Relaxed surfaces of Ca3CrN3 (P63/m)

Miller indices refer to the conventional cell with roughly a = 7.2 Å, c = 5.0 Å. A slab's termination, or an adsorbate's site, needn't be the most stable one. Unless it was free, the lattice is the bulk crystal's, which may come from another functional.

A (0001) slab (18 Ca, 6 Cr and 18 N atoms), relaxed in r2SCAN:
42
Lattice="7.3092 0 0 -3.6546 6.33 0 0 0 27.3315" pbc="T T F"
N 0.789 2.685 7.538
Cr 0 4.22 7.53
N -1.724 4.305 7.538
N 0.935 5.67 7.538
Ca 2.193 0.512 7.551
Ca 5.769 1.643 7.551
Ca 3.001 4.175 7.551
Cr 3.655 2.11 9.949
N 2.652 0.716 9.978
N 5.363 1.938 9.978
Ca 0.679 2.285 9.95
N 2.949 3.676 9.978
Ca -2.015 4.6 9.95
Ca 1.336 5.775 9.95
Ca 2.278 0.545 12.429
Ca 5.698 1.7 12.429
N 0.719 2.661 12.438
Ca 2.988 4.085 12.429
N -1.709 4.377 12.438
N 0.991 5.622 12.438
Cr 0 4.22 12.458
N 2.664 0.708 14.894
N 5.364 1.953 14.894
Cr 3.655 2.11 14.874
Ca 0.667 2.245 14.903
N 2.936 3.669 14.894
Ca -2.044 4.63 14.903
Ca 1.377 5.785 14.903
Ca 2.318 0.555 17.381
Ca 5.67 1.73 17.381
N 0.705 2.654 17.354
Ca 2.976 4.045 17.381
Cr 0 4.22 17.383
N -1.709 4.392 17.354
N 1.003 5.614 17.354
N 2.72 0.66 19.794
N 5.378 2.025 19.794
Cr 3.655 2.11 19.801
Ca 0.653 2.155 19.781
N 2.866 3.645 19.794
Ca -2.115 4.687 19.781
Ca 1.461 5.818 19.781

A (10-10) slab (12 Ca, 4 Cr and 12 N atoms), relaxed in r2SCAN:
28
Lattice="4.9246 0 0 0 7.3092 0 0 0 26.6031" pbc="T T F"
Ca 1.231 5.755 7.565
N 3.693 6.106 7.79
Ca 1.231 1.944 8.786
N 3.693 1.686 9.025
Cr 3.693 7.262 9.055
Ca 3.693 4.268 9.322
N 1.231 4.29 9.552
N 3.693 6.567 10.635
Ca 1.231 6.627 11.048
Cr 1.231 3.634 11.176
N 1.231 1.927 11.357
Ca 3.693 1.556 11.593
N 1.231 4.635 12.565
Ca 3.693 5.033 12.769
Ca 1.231 2.276 13.834
N 3.693 2.674 14.038
Ca 1.231 5.753 15.01
N 3.693 5.383 15.246
Cr 3.693 3.675 15.427
Ca 3.693 0.682 15.555
N 1.231 0.743 15.968
N 3.693 3.019 17.051
Ca 1.231 3.041 17.281
Cr 1.231 0.047 17.548
N 1.231 5.623 17.578
Ca 3.693 5.366 17.817
N 1.231 1.203 18.813
Ca 3.693 1.555 19.039

A (10-11) slab (18 Ca, 6 Cr and 18 N atoms), relaxed in r2SCAN:
42
Lattice="7.3092 0 0 3.6546 8.02 0 0 0 26.5373" pbc="T T F"
Ca 5.156 1.271 7.654
Ca 6.428 4.707 8.071
N 2.958 0.578 8.249
Ca 4.321 7.535 9.001
N 8.237 3.665 9.088
Cr 7.322 7.4 9.165
N 9.048 7.398 9.218
N 5.554 2.72 9.494
Ca 2.895 2.455 9.698
Cr 7.242 2.503 9.766
N 6.289 6.235 9.925
Ca 8.786 5.335 10.643
N 0.655 1.25 10.708
Ca 5.656 0.556 11.303
Ca 5.29 4.397 11.358
N 2.951 3.661 11.936
Ca 5.935 7.689 11.964
Ca 7.966 2.544 12.847
N 8.32 6.683 12.752
Cr 3.648 2.445 12.937
N 5.353 2.304 13.046
N 5.611 5.716 13.491
Cr 7.316 5.575 13.6
Ca 2.998 5.476 13.691
N 2.643 1.337 13.785
Ca 5.029 0.331 14.573
N 8.013 4.359 14.601
Ca 5.674 3.623 15.179
Ca 5.308 7.464 15.234
N 10.308 6.77 15.829
Ca 2.178 2.685 15.894
N 4.674 1.785 16.613
Cr 3.722 5.517 16.771
Ca 8.069 5.565 16.839
N 5.41 5.3 17.043
N 1.916 0.622 17.32
Cr 3.642 0.62 17.372
N 2.727 4.355 17.449
Ca 6.643 0.485 17.536
N 8.006 7.442 18.288
Ca 4.536 3.313 18.467
Ca 5.808 6.749 18.883

A (10-12) slab (30 Ca, 10 Cr and 30 N atoms), relaxed in r2SCAN:
70
Lattice="7.3092 0 0 0 13.5841 0 0 0 26.8844" pbc="T T F"
Ca 2.755 13.449 7.58
N 4.704 12.259 8.147
Ca 5.156 4.564 8.416
Ca 6.784 11.114 8.465
N 1.989 11.238 8.473
Cr 3.693 10.973 8.59
N 2.953 3.733 8.8
Ca 0.693 2.529 9.22
N 4.345 9.522 9.211
Cr 3.685 2.314 9.29
N 5.411 2.328 9.357
Ca 2.067 8.677 9.429
N 2.674 0.977 9.71
Ca 5.859 7.82 9.826
Ca 5.168 13.497 10.12
N 0.894 6.649 10.333
N 5.51 5.466 10.573
Ca 1.732 12.381 10.62
Ca 2.845 5.122 10.734
Cr 7.224 5.319 10.743
N 6.682 11.577 10.931
N 0.657 3.854 11.284
Cr 0.034 10.101 11.518
Ca 4.336 10.244 11.504
N 1.735 9.915 11.63
Ca 5.666 2.925 11.674
N 6.319 8.819 12.034
Ca 2.311 1.824 12.094
Ca 1.325 7.613 12.518
N 4.693 0.671 12.551
Ca 5.22 6.54 12.886
N 1.996 13.091 13.029
Ca 6.691 12.825 13.125
Cr 3.709 12.957 13.089
N 2.878 5.642 13.221
N 4.431 11.512 13.664
Cr 3.601 4.198 13.795
Ca 0.618 4.33 13.76
N 5.313 4.064 13.855
Ca 2.09 10.614 13.999
N 2.617 2.899 14.334
Ca 5.984 9.542 14.366
Ca 4.998 1.747 14.79
N 0.99 8.335 14.85
Ca 1.643 0.645 15.211
N 5.574 7.24 15.254
Ca 2.973 6.911 15.38
Cr 7.276 7.053 15.367
N 6.652 13.301 15.6
N 0.627 5.577 15.954
Cr 0.085 11.835 16.141
Ca 4.464 12.033 16.15
Ca 5.577 4.773 16.264
N 1.799 11.689 16.312
N 6.415 10.506 16.551
Ca 2.142 3.657 16.765
Ca 1.45 9.335 17.059
N 4.635 2.594 17.175
N 1.899 1.243 17.527
Ca 5.243 8.478 17.455
Cr 3.625 1.256 17.594
Ca 6.616 1.041 17.665
N 2.964 7.632 17.673
N 4.357 13.421 18.085
Cr 3.617 6.182 18.295
N 5.32 5.916 18.412
Ca 0.526 6.041 18.42
Ca 2.153 12.591 18.469
N 2.606 4.895 18.737
Ca 4.555 3.706 19.304
